Relaxed structures from a DFT study of interstitial Au at the intrinsic stacking fault on (111) in Ge (Fd-3m)

They can include metastable forms, forms that only their symmetry keeps from distorting, and reference structures, such as a clean host or a free molecule. Many lattices were held, and may come from another functional. Learned potentials proposed many of the starting structures, and made any amorphous part.

A periodic cell with the fault and a point defect at one site (1 Au and 192 Ge atoms, charge +1), relaxed in r2SCAN:
193
Lattice="12.0491 -6.9566 0 0 13.9131 0 0 0 26.2725" pbc="T T T"
Au 1.002 1.738 1.211
Ge 6.008 -3.458 2.441
Ge 3.972 0.024 2.428
Ge 8.005 0.002 2.441
Ge 11.992 0.034 2.429
Ge 10.022 3.468 2.442
Ge 4.014 6.975 2.441
Ge 7.973 6.987 2.429
Ge 10.014 -3.464 2.466
Ge 6.04 3.482 2.453
Ge 2.079 3.625 2.54
Ge 11.955 6.819 2.542
Ge 2.012 10.417 2.453
Ge 8.005 -4.618 3.275
Ge 5.989 -1.14 3.26
Ge 10.009 -1.146 3.275
Ge 4.035 2.339 3.288
Ge 8.029 2.308 3.276
Ge 12.035 2.339 3.274
Ge 6 5.798 3.273
Ge 9.904 5.765 3.3
Ge 1.967 5.93 3.299
Ge 4.023 9.282 3.276
Ge 1.999 12.726 3.288
Ge 11.97 -4.594 3.436
Ge 8.026 -4.633 5.733
Ge 6.015 -1.155 5.723
Ge 10.032 -1.158 5.733
Ge 4.033 2.322 5.745
Ge 8.035 2.314 5.735
Ge 12.046 2.319 5.733
Ge 6.021 5.798 5.733
Ge 4.02 9.275 5.735
Ge 2.012 12.735 5.745
Ge 2.003 5.814 5.754
Ge 10.022 5.791 5.754
Ge 0.022 2.306 5.864
Ge 8.023 -2.314 6.547
Ge 12.044 -2.299 6.572
Ge 2.048 1.135 6.575
Ge 6.032 1.155 6.559
Ge 10.042 1.159 6.554
Ge 4.014 4.643 6.552
Ge 8.018 4.629 6.564
Ge 12.042 4.635 6.552
Ge 2.009 8.132 6.563
Ge 6.025 8.114 6.554
Ge 10.021 8.109 6.572
Ge 4.023 11.589 6.559
Ge 8.024 -2.316 9.005
Ge 12.043 -2.31 9.024
Ge 2.015 1.153 9.026
Ge 6.024 1.158 9.013
Ge 10.038 1.16 9.009
Ge 4.01 4.64 9.008
Ge 8.022 4.634 9.017
Ge 12.042 4.638 9.008
Ge 2.005 8.124 9.016
Ge 6.021 8.115 9.009
Ge 10.028 8.114 9.024
Ge 4.015 11.592 9.013
Ge 10.032 -3.475 9.828
Ge 4.023 -0.005 9.838
Ge 8.033 0.001 9.829
Ge 12.047 0.008 9.836
Ge 2.005 3.479 9.828
Ge 6.016 3.476 9.831
Ge 10.036 3.478 9.828
Ge 4.013 6.959 9.828
Ge 8.023 6.952 9.836
Ge 12.045 6.957 9.828
Ge 2.004 10.441 9.831
Ge 6.022 10.433 9.829
Ge 10.036 -3.476 12.301
Ge -0.001 0.001 12.302
Ge 4.019 -0.001 12.309
Ge 8.033 0.001 12.302
Ge 12.048 0.003 12.307
Ge 2.007 3.478 12.302
Ge 6.021 3.479 12.304
Ge 10.039 3.478 12.301
Ge 4.015 6.958 12.301
Ge 8.029 6.956 12.307
Ge 2.005 10.438 12.304
Ge 6.023 10.434 12.302
Ge 10.038 -5.797 13.121
Ge 8.028 -2.318 13.123
Ge 12.046 -2.319 13.121
Ge 2.007 1.159 13.124
Ge 6.025 1.159 13.125
Ge 10.038 1.16 13.126
Ge 4.013 4.639 13.124
Ge 8.03 4.636 13.123
Ge 12.045 4.638 13.124
Ge 2.007 8.117 13.123
Ge 6.021 8.115 13.126
Ge 4.015 11.592 13.125
Ge 10.041 -5.796 15.594
Ge 8.029 -2.317 15.595
Ge 2.009 1.158 15.598
Ge 6.026 1.16 15.597
Ge 10.041 1.159 15.599
Ge -0.001 4.636 15.594
Ge 4.016 4.638 15.597
Ge 8.035 4.638 15.595
Ge 12.048 4.637 15.597
Ge 2.009 8.114 15.595
Ge 6.025 8.115 15.599
Ge 4.016 11.592 15.597
Ge 6.024 -3.478 16.415
Ge 10.038 -3.476 16.407
Ge 0 0 16.413
Ge 4.02 -0.001 16.414
Ge 8.033 0.001 16.415
Ge 2.009 3.479 16.414
Ge 6.027 3.48 16.409
Ge 10.042 3.478 16.416
Ge 0.002 6.954 16.412
Ge 4.017 6.957 16.416
Ge 8.036 6.957 16.412
Ge 2.008 10.432 16.41
Ge 10.032 -3.474 18.858
Ge 4.021 -0.004 18.869
Ge 8.031 0 18.869
Ge 2.009 3.478 18.869
Ge 6.031 3.481 18.861
Ge 10.042 3.475 18.87
Ge 0.002 6.95 18.866
Ge 4.019 6.956 18.87
Ge 8.038 6.957 18.866
Ge 2.008 10.426 18.861
Ge 6.022 10.434 18.869
Ge 0 13.911 18.868
Ge 8.03 -4.637 19.68
Ge 12.04 -4.632 19.667
Ge 6.029 -1.163 19.689
Ge 10.039 -1.159 19.68
Ge 4.025 2.32 19.669
Ge 8.033 2.319 19.684
Ge 2.013 5.795 19.685
Ge 6.032 5.8 19.677
Ge 10.044 5.794 19.685
Ge 0.001 9.267 19.677
Ge 4.016 9.274 19.684
Ge 2.011 12.745 19.669
Ge 12.008 -4.615 22.12
Ge 6.033 -1.165 22.149
Ge 10.034 -1.155 22.136
Ge 4.035 2.324 22.124
Ge 8.031 2.319 22.141
Ge 12.047 2.302 22.132
Ge 2.014 5.798 22.144
Ge 6.038 5.805 22.132
Ge 10.042 5.79 22.144
Ge 4.014 9.275 22.142
Ge 8.024 9.278 22.136
Ge 2.012 12.733 22.124
Ge 1.985 1.172 22.834
Ge 4.034 4.642 22.942
Ge 0.005 11.576 22.942
Ge 4.024 -2.321 22.964
Ge 8.042 -2.325 22.974
Ge 12.044 -2.302 22.952
Ge 6.03 1.153 22.963
Ge 10.035 1.159 22.961
Ge 8.035 4.635 22.964
Ge 2.011 8.115 22.964
Ge 6.022 8.12 22.961
Ge 10.024 8.112 22.952
Ge 2.086 1.114 25.262
Ge 4.049 -2.334 25.421
Ge 8.068 -2.34 25.437
Ge 6.052 1.137 25.421
Ge 10.034 1.151 25.419
Ge 8.057 4.635 25.423
Ge 0.009 4.664 25.408
Ge 4.153 4.668 25.396
Ge 2.022 8.094 25.423
Ge 6.028 8.124 25.42
Ge 10.021 8.094 25.408
Ge 0.041 11.459 25.397
Ge 4.043 -0.016 26.231
Ge 12.045 0.016 26.243
Ge 2.102 3.613 26.154
Ge 11.977 6.806 26.156
Ge 8.016 6.951 26.243
Ge 6.052 -3.483 26.255
Ge 10.086 -3.504 26.268
Ge 8.049 -0.022 26.255
Ge 6.084 3.446 26.268
Ge 10.043 3.457 26.254
Ge 4.035 6.965 26.254
Ge 2.066 10.398 26.268

A periodic cell with the fault and a point defect at one site (1 Au and 192 Ge atoms, charge +1), relaxed in r2SCAN:
193
Lattice="12.0491 -6.9566 0 0 13.9131 0 0 0 26.2725" pbc="T T T"
Au 3.02 1.742 1.208
Ge 6.048 -3.483 2.436
Ge 10.03 -3.471 2.447
Ge 0.05 0.028 2.423
Ge 8.098 0.035 2.423
Ge 10.063 3.504 2.435
Ge 0.008 6.979 2.436
Ge 4.08 6.995 2.423
Ge 8.066 6.962 2.435
Ge 2.01 10.421 2.447
Ge 4.117 -0.136 2.533
Ge 6.058 3.497 2.46
Ge 1.941 3.632 2.533
Ge 8.042 -4.644 3.27
Ge 12.036 -4.613 3.282
Ge 6.169 -1.187 3.295
Ge 10.072 -1.155 3.268
Ge 8.068 2.344 3.27
Ge 6.064 5.814 3.27
Ge 10.083 5.821 3.255
Ge 2.056 5.935 3.295
Ge -0.001 9.287 3.27
Ge 4.036 9.3 3.268
Ge 2.024 12.73 3.282
Ge 4.102 2.367 3.429
Ge 8.035 -4.639 5.729
Ge 12.037 -4.629 5.738
Ge 6.048 -1.161 5.749
Ge 10.048 -1.154 5.727
Ge 8.044 2.329 5.728
Ge 2.019 5.819 5.749
Ge 6.038 5.802 5.728
Ge 10.056 5.806 5.718
Ge 0 9.279 5.729
Ge 4.024 9.279 5.727
Ge 2.009 12.74 5.739
Ge 3.999 2.309 5.857
Ge 4.029 -2.317 6.546
Ge 10.046 1.162 6.549
Ge 0.007 4.648 6.547
Ge 8.048 4.647 6.542
Ge 6.029 8.119 6.549
Ge 10.039 -5.796 6.554
Ge 8.052 -2.324 6.559
Ge 1.974 1.14 6.569
Ge 6.05 1.157 6.566
Ge 4.027 4.661 6.566
Ge 2.013 8.136 6.559
Ge -0.001 11.593 6.554
Ge 10.044 -5.794 9.008
Ge 4.026 -2.314 9.003
Ge 8.045 -2.319 9.011
Ge 2.003 1.158 9.02
Ge 6.039 1.162 9.019
Ge 10.046 1.162 9.004
Ge 0.008 4.645 9.003
Ge 4.025 4.65 9.019
Ge 8.043 4.645 8.999
Ge 2.014 8.128 9.011
Ge 6.029 8.12 9.003
Ge 0.003 11.596 9.008
Ge 6.033 -3.475 9.823
Ge 10.053 -3.476 9.826
Ge 4.023 0.004 9.823
Ge 8.045 0 9.831
Ge 2.014 3.483 9.823
Ge 6.037 3.486 9.823
Ge 10.046 3.48 9.824
Ge 0.007 6.963 9.823
Ge 4.022 6.969 9.831
Ge 8.036 6.962 9.824
Ge 12.046 6.956 9.833
Ge 2.016 10.445 9.826
Ge 6.031 -3.475 12.296
Ge 10.05 -3.475 12.298
Ge 0.003 0.002 12.303
Ge 4.022 0.004 12.296
Ge 8.041 0.003 12.301
Ge 2.014 3.482 12.297
Ge 6.034 3.484 12.297
Ge 10.047 3.481 12.296
Ge 0.006 6.961 12.296
Ge 4.022 6.963 12.301
Ge 8.037 6.961 12.296
Ge 2.015 10.441 12.298
Ge 10.044 -5.794 13.119
Ge 4.023 -2.315 13.119
Ge 8.038 -2.317 13.117
Ge 2.012 1.162 13.119
Ge 6.029 1.163 13.115
Ge 10.046 1.163 13.121
Ge 0.006 4.642 13.119
Ge 4.021 4.64 13.116
Ge 8.04 4.642 13.118
Ge 2.012 8.12 13.117
Ge 6.029 8.119 13.121
Ge 0.004 11.595 13.119
Ge 10.044 -5.794 15.591
Ge 4.022 -2.317 15.592
Ge 8.036 -2.316 15.589
Ge 2.012 1.161 15.593
Ge 6.028 1.163 15.588
Ge 10.045 1.161 15.594
Ge 0.005 4.64 15.592
Ge 4.022 4.639 15.588
Ge 8.042 4.642 15.589
Ge 2.012 8.116 15.589
Ge 6.029 8.118 15.594
Ge 0.005 11.595 15.591
Ge 6.03 -3.476 16.41
Ge 10.044 -3.474 16.405
Ge 0.003 0.001 16.408
Ge 4.022 0.003 16.409
Ge 8.035 0.003 16.407
Ge 2.014 3.481 16.409
Ge 6.034 3.483 16.402
Ge 10.048 3.481 16.41
Ge 0.005 6.959 16.41
Ge 4.02 6.956 16.407
Ge 8.039 6.96 16.41
Ge 2.014 10.435 16.405
Ge 6.027 -3.48 18.864
Ge 10.038 -3.473 18.856
Ge 4.02 0 18.863
Ge 8.03 0.002 18.86
Ge 2.011 3.479 18.863
Ge 6.037 3.484 18.853
Ge 10.046 3.479 18.863
Ge 0.001 6.957 18.864
Ge 4.018 6.951 18.861
Ge 8.037 6.959 18.863
Ge 12.047 6.954 18.863
Ge 2.012 10.428 18.856
Ge 8.037 -4.636 19.679
Ge 12.045 -4.635 19.664
Ge 6.026 -1.161 19.68
Ge 10.038 -1.155 19.671
Ge 4.03 2.325 19.662
Ge 8.04 2.321 19.675
Ge 2.008 5.797 19.68
Ge 6.031 5.8 19.675
Ge 10.041 5.795 19.684
Ge 0.005 9.276 19.679
Ge 4.02 9.268 19.671
Ge 2.01 12.746 19.664
Ge 8.039 -4.636 22.136
Ge 12.034 -4.631 22.119
Ge 6.028 -1.165 22.139
Ge 10.032 -1.149 22.126
Ge 4.062 2.343 22.116
Ge 8.045 2.323 22.131
Ge 2.007 5.8 22.139
Ge 6.036 5.804 22.131
Ge 10.036 5.793 22.144
Ge 0.006 9.277 22.136
Ge 4.022 9.26 22.127
Ge 2.008 12.735 22.119
Ge 2.036 1.174 22.83
Ge 12.036 -2.312 22.936
Ge 6.047 1.156 22.947
Ge 4.027 4.656 22.947
Ge 4.017 11.577 22.936
Ge 8.036 -2.319 22.958
Ge 10.049 1.165 22.956
Ge 8.028 4.634 22.967
Ge 12.046 4.638 22.958
Ge 2.011 8.117 22.958
Ge 6.035 8.118 22.956
Ge 10.041 8.111 22.958
Ge 1.936 1.117 25.257
Ge 8.013 -2.318 25.417
Ge 11.916 -2.286 25.39
Ge 6.049 1.139 25.403
Ge 10.043 1.171 25.415
Ge 8.001 4.619 25.43
Ge 12.022 4.626 25.416
Ge 4.012 4.667 25.403
Ge 2 8.097 25.417
Ge 6.037 8.111 25.415
Ge 10.018 8.096 25.416
Ge 3.979 11.462 25.39
Ge 4.095 -0.148 26.151
Ge 8.056 -0.002 26.237
Ge 12.037 0.01 26.248
Ge 10.019 3.478 26.249
Ge 1.92 3.618 26.151
Ge 8.022 6.936 26.249
Ge 12.029 6.944 26.225
Ge 4.027 6.976 26.238
Ge 6.028 10.418 26.248
Ge 9.987 -3.508 26.261
Ge 5.985 3.455 26.263
Ge 1.956 10.401 26.261

A periodic cell with the fault and a point defect at one site (1 Au and 192 Ge atoms, charge +1), relaxed in r2SCAN:
193
Lattice="12.0491 -6.9566 0 0 13.9131 0 0 0 26.2725" pbc="T T T"
Ge 10.039 -3.479 2.439
Ge -0.001 -0.001 2.436
Ge 4.014 -0.002 2.439
Ge 8.03 -0.001 2.436
Ge 12.046 -0.001 2.439
Ge 2.006 3.478 2.439
Ge 6.023 3.477 2.438
Ge 10.039 3.478 2.439
Ge 4.014 6.954 2.436
Ge 8.031 6.956 2.439
Ge 2.006 10.433 2.439
Ge 6.023 10.433 2.439
Ge 4.015 9.272 3.25
Ge 12.047 -4.638 3.251
Ge 6.024 -1.161 3.251
Ge 10.037 -1.159 3.25
Ge 4.015 2.318 3.253
Ge 8.032 2.318 3.251
Ge 12.048 2.318 3.255
Ge 2.006 5.797 3.251
Ge 6.024 5.797 3.251
Ge 10.042 5.798 3.25
Ge 8.032 9.275 3.255
Ge 2.006 12.752 3.251
Ge 8.032 -4.638 5.713
Ge 12.045 -4.637 5.707
Ge 6.023 -1.163 5.707
Ge 10.035 -1.157 5.706
Ge 4.015 2.319 5.711
Ge 8.034 2.32 5.707
Ge 12.048 2.319 5.713
Ge 2.004 5.799 5.707
Ge 6.026 5.799 5.707
Ge 10.044 5.8 5.707
Ge 4.015 9.269 5.706
Ge 2.007 12.75 5.707
Ge 10.041 -5.797 6.527
Ge 8.031 -2.318 6.527
Ge 12.042 -2.315 6.514
Ge 2.004 1.157 6.515
Ge 6.028 1.157 6.515
Ge 10.04 1.16 6.527
Ge 4.015 4.643 6.515
Ge 8.038 4.641 6.515
Ge 2.007 8.116 6.527
Ge 6.024 8.116 6.527
Ge 0 11.595 6.527
Ge 4.015 11.587 6.514
Ge 10.037 -5.795 8.985
Ge 8.032 -2.322 8.985
Ge 12.037 -2.312 8.966
Ge 2.004 1.158 8.968
Ge 6.027 1.158 8.968
Ge 10.043 1.162 8.984
Ge 4.015 4.642 8.968
Ge 8.043 4.645 8.967
Ge 2.004 8.118 8.985
Ge 6.026 8.118 8.984
Ge -0.001 11.591 8.985
Ge 4.015 11.582 8.966
Ge 6.024 -3.477 9.806
Ge 10.041 -3.477 9.806
Ge -0.001 0 9.799
Ge 4.016 -0.009 9.757
Ge 8.034 0 9.798
Ge 2 3.484 9.757
Ge 6.032 3.484 9.759
Ge 10.04 3.479 9.806
Ge 0 6.957 9.806
Ge 4.016 6.959 9.798
Ge 8.032 6.957 9.806
Ge 2.009 10.436 9.806
Ge 4.019 -0.036 12.224
Ge 1.978 3.5 12.225
Ge 6.055 3.497 12.227
Ge 6.024 -3.472 12.282
Ge 10.044 -3.478 12.282
Ge 8.09 -0.029 12.277
Ge 10.038 3.479 12.282
Ge 11.996 6.927 12.278
Ge 0.004 6.954 12.282
Ge 4.019 7.022 12.277
Ge 8.031 6.955 12.282
Ge 2.009 10.439 12.282
Ge 8.035 -2.334 13.121
Ge 12.04 -2.314 13.12
Ge 1.978 1.143 13.055
Ge 6.057 1.14 13.058
Ge 10.059 1.167 13.121
Ge 8.04 4.643 13.12
Ge 12.046 4.621 13.121
Ge 4.015 4.676 13.058
Ge 1.995 8.127 13.121
Ge 6.039 8.129 13.121
Ge 10.024 8.123 13.121
Ge 4.015 11.586 13.12
Au 4.014 2.317 14.347
Ge 8.037 -2.334 15.596
Ge 12.042 -2.314 15.597
Ge 10.059 1.165 15.596
Ge 8.041 4.643 15.597
Ge 12.046 4.621 15.596
Ge 1.996 8.129 15.596
Ge 6.038 8.13 15.596
Ge 10.024 8.122 15.596
Ge 4.016 11.588 15.597
Ge 1.978 1.143 15.663
Ge 6.057 1.142 15.661
Ge 4.017 4.675 15.66
Ge 6.026 -3.471 16.431
Ge 10.046 -3.479 16.431
Ge 8.089 -0.03 16.437
Ge 10.038 3.477 16.431
Ge 11.996 6.927 16.436
Ge 0.006 6.955 16.431
Ge 4.018 7.021 16.436
Ge 8.03 6.956 16.431
Ge 2.009 10.441 16.431
Ge 4.018 -0.034 16.486
Ge 1.979 3.498 16.485
Ge 6.056 3.497 16.483
Ge 10.038 -3.479 18.888
Ge -0.001 0 18.896
Ge 4.016 -0.009 18.934
Ge 8.032 0 18.896
Ge 12.047 0.001 18.888
Ge 1.999 3.483 18.934
Ge 6.032 3.483 18.932
Ge 10.041 3.478 18.888
Ge 4.016 6.956 18.896
Ge 8.033 6.957 18.888
Ge 2.006 10.434 18.888
Ge 6.024 10.434 18.888
Ge 8.032 -4.638 19.705
Ge 12.039 -4.639 19.72
Ge 6.031 -1.167 19.72
Ge 10.044 -1.162 19.707
Ge 4.016 2.319 19.722
Ge 8.042 2.317 19.72
Ge 2.005 5.807 19.72
Ge 6.027 5.807 19.719
Ge 10.037 5.795 19.707
Ge 0 9.275 19.705
Ge 4.016 9.279 19.707
Ge 2.001 12.746 19.72
Ge 12.042 -4.642 22.175
Ge 6.028 -1.163 22.175
Ge 10.039 -1.161 22.167
Ge 4.015 2.318 22.177
Ge 8.036 2.314 22.175
Ge 12.047 2.318 22.164
Ge 2.007 5.802 22.175
Ge 6.023 5.802 22.175
Ge 10.039 5.796 22.167
Ge 4.015 9.275 22.167
Ge 8.031 9.274 22.164
Ge 2.001 12.75 22.175
Ge 4.015 -2.319 22.983
Ge 8.035 -2.323 22.986
Ge 2.005 1.158 22.985
Ge 6.025 1.158 22.985
Ge 10.044 1.157 22.986
Ge -0.001 4.637 22.983
Ge 4.015 4.639 22.985
Ge 8.032 4.637 22.983
Ge 12.045 4.634 22.986
Ge 2.006 8.12 22.986
Ge 6.024 8.119 22.986
Ge 10.036 8.113 22.986
Ge 8.033 -2.322 25.442
Ge 12.047 -2.32 25.44
Ge 2.006 1.158 25.441
Ge 6.023 1.157 25.441
Ge 10.04 1.157 25.442
Ge 4.014 4.637 25.441
Ge 8.031 4.636 25.44
Ge 12.045 4.635 25.442
Ge 2.006 8.117 25.441
Ge 6.023 8.116 25.442
Ge 10.037 8.114 25.441
Ge 4.014 11.592 25.44
Ge 6.024 -3.479 26.255
Ge 10.04 -3.48 26.255
Ge 4.015 -0.001 26.254
Ge 8.032 -0.002 26.253
Ge 2.006 3.477 26.254
Ge 6.023 3.477 26.254
Ge 10.039 3.476 26.255
Ge -0.001 6.956 26.255
Ge 4.015 6.956 26.253
Ge 8.03 6.955 26.255
Ge 12.047 6.955 26.253
Ge 2.006 10.434 26.255

A periodic cell with the fault and a point defect at one site (1 Au and 192 Ge atoms, charge +1), relaxed in r2SCAN:
193
Lattice="12.0491 -6.9566 0 0 13.9131 0 0 0 26.2725" pbc="T T T"
Ge 10.026 -3.472 2.416
Ge 4.015 -0.002 2.428
Ge 8.024 0.005 2.426
Ge 12.046 -0.003 2.431
Ge 2.005 3.48 2.428
Ge 6.031 3.485 2.42
Ge 10.037 3.475 2.432
Ge 4.015 6.958 2.432
Ge 8.031 6.958 2.43
Ge 12.043 6.955 2.428
Ge 2.004 10.423 2.42
Ge 6.014 10.437 2.425
Ge 12.034 -4.631 3.223
Ge 6.023 -1.16 3.248
Ge 10.03 -1.155 3.235
Ge 4.026 2.326 3.223
Ge 8.029 2.32 3.25
Ge 12.045 2.316 3.245
Ge 2.009 5.797 3.246
Ge 6.024 5.8 3.245
Ge 10.039 5.794 3.246
Ge 4.012 9.276 3.25
Ge 8.021 9.28 3.233
Ge 2.005 12.74 3.224
Ge 12.004 -4.613 5.674
Ge 6.025 -1.161 5.707
Ge 10.022 -1.15 5.688
Ge 4.039 2.333 5.675
Ge 8.027 2.321 5.709
Ge 12.043 2.311 5.704
Ge 2.007 5.802 5.705
Ge 6.026 5.804 5.704
Ge 10.035 5.793 5.704
Ge 4.011 9.277 5.709
Ge 8.013 9.285 5.686
Ge 2.006 12.726 5.677
Ge 1.993 1.169 6.353
Ge 4.019 -2.317 6.527
Ge 8.032 -2.32 6.529
Ge 12.031 -2.296 6.495
Ge 6.024 1.155 6.527
Ge 10.033 1.16 6.525
Ge 4.02 4.643 6.52
Ge 8.029 4.639 6.526
Ge 12.046 4.631 6.521
Ge 2.005 8.117 6.527
Ge 6.019 8.121 6.525
Ge 10.011 8.119 6.493
Ge 2.073 1.122 8.771
Ge 12.027 -2.282 8.944
Ge 9.995 8.116 8.941
Ge 4.039 -2.323 8.986
Ge 8.051 -2.331 8.989
Ge 6.038 1.14 8.986
Ge 10.032 1.152 8.983
Ge 8.048 4.643 8.983
Ge 4.115 4.666 8.983
Ge 2.01 8.097 8.983
Ge 6.026 8.125 8.983
Ge 0.023 11.492 8.984
Ge 2.041 3.58 9.666
Ge 11.979 6.879 9.651
Ge 6.044 -3.48 9.817
Ge 10.066 -3.494 9.815
Ge 4.019 -0.002 9.801
Ge 8.042 -0.017 9.817
Ge 12.04 0.012 9.817
Ge 6.071 3.452 9.821
Ge 10.033 3.459 9.819
Ge 4.029 6.972 9.818
Ge 8.018 6.956 9.817
Ge 2.054 10.407 9.821
Au 1.064 1.693 11.069
Ge 6.047 -3.481 12.293
Ge 10.071 -3.495 12.3
Ge 4.024 -0.004 12.31
Ge 8.046 -0.018 12.293
Ge 12.041 0.014 12.296
Ge 6.072 3.451 12.293
Ge 10.032 3.459 12.291
Ge 4.029 6.973 12.292
Ge 8.018 6.957 12.296
Ge 2.057 10.408 12.292
Ge 2.044 3.589 12.434
Ge 11.972 6.871 12.449
Ge 4.044 -2.323 13.129
Ge 8.055 -2.332 13.125
Ge 6.041 1.137 13.129
Ge 10.033 1.154 13.132
Ge 8.049 4.644 13.133
Ge 4.115 4.667 13.132
Ge 2.01 8.098 13.133
Ge 6.025 8.124 13.132
Ge 0.022 11.49 13.13
Ge 12.031 -2.28 13.174
Ge 9.997 8.113 13.177
Ge 2.081 1.116 13.349
Ge 4.013 -2.317 15.606
Ge 8.03 -2.316 15.603
Ge 12.026 -2.301 15.642
Ge 6.022 1.162 15.607
Ge 10.033 1.163 15.608
Ge 4.023 4.642 15.614
Ge 8.032 4.644 15.609
Ge 2.003 8.115 15.609
Ge 6.018 8.123 15.608
Ge 10.013 8.129 15.644
Ge 0 11.587 15.612
Ge 1.99 1.173 15.785
Ge 6.023 -3.472 16.429
Ge 8.028 0.001 16.429
Ge 12.041 0.017 16.445
Ge 6.028 3.479 16.433
Ge 10.035 3.48 16.431
Ge 4.014 6.963 16.43
Ge 8.015 6.957 16.446
Ge 2.011 10.434 16.433
Ge 10.026 -3.467 16.456
Ge 4.034 -0.008 16.46
Ge 2 3.523 16.464
Ge 12.009 6.945 16.461
Ge 6.022 -3.475 18.886
Ge 10.033 -3.473 18.906
Ge 4.02 -0.002 18.911
Ge 8.028 0 18.886
Ge 12.042 0.01 18.898
Ge 2.005 3.498 18.914
Ge 6.022 3.48 18.89
Ge 10.036 3.48 18.888
Ge 12.031 6.949 18.912
Ge 4.011 6.959 18.887
Ge 8.02 6.957 18.899
Ge 2.005 10.436 18.889
Ge 12.045 -4.635 19.707
Ge 6.028 -1.161 19.713
Ge 10.036 -1.152 19.709
Ge 4.015 2.324 19.708
Ge 8.03 2.318 19.702
Ge 12.045 2.327 19.708
Ge 2.003 5.814 19.717
Ge 6.015 5.798 19.708
Ge 10.025 5.794 19.717
Ge 4.015 9.278 19.701
Ge 8.025 9.277 19.709
Ge 2.003 12.753 19.707
Ge 12.045 -4.637 22.164
Ge 6.022 -1.159 22.166
Ge 10.035 -1.156 22.165
Ge 4.012 2.322 22.164
Ge 8.029 2.319 22.159
Ge 12.044 2.323 22.164
Ge 2.004 5.804 22.169
Ge 6.017 5.797 22.164
Ge 10.032 5.796 22.169
Ge 4.013 9.276 22.159
Ge 8.026 9.277 22.165
Ge 2.002 12.754 22.163
Ge 8.029 -2.317 22.978
Ge 12.045 -2.316 22.975
Ge 2.005 1.16 22.976
Ge 6.021 1.161 22.974
Ge 10.037 1.162 22.978
Ge 4.011 4.641 22.979
Ge 8.026 4.637 22.976
Ge 12.043 4.64 22.979
Ge 2.005 8.121 22.977
Ge 6.019 8.116 22.977
Ge 10.035 8.117 22.975
Ge 4.012 11.595 22.973
Ge 8.025 -2.317 25.431
Ge 12.044 -2.318 25.431
Ge 2.004 1.159 25.433
Ge 6.019 1.162 25.429
Ge 10.037 1.16 25.434
Ge 4.012 4.639 25.434
Ge 8.03 4.638 25.43
Ge 12.044 4.637 25.434
Ge 2.004 8.115 25.431
Ge 6.02 8.116 25.433
Ge 10.035 8.117 25.431
Ge 4.01 11.594 25.428
Ge 10.033 -3.476 26.237
Ge 4.014 0 26.244
Ge 8.026 0.003 26.243
Ge 12.046 0 26.247
Ge 2.004 3.48 26.244
Ge 6.024 3.481 26.24
Ge 10.036 3.478 26.248
Ge 4.013 6.958 26.248
Ge 8.029 6.956 26.246
Ge 12.044 6.957 26.244
Ge 2.004 10.432 26.24
Ge 6.017 10.437 26.243
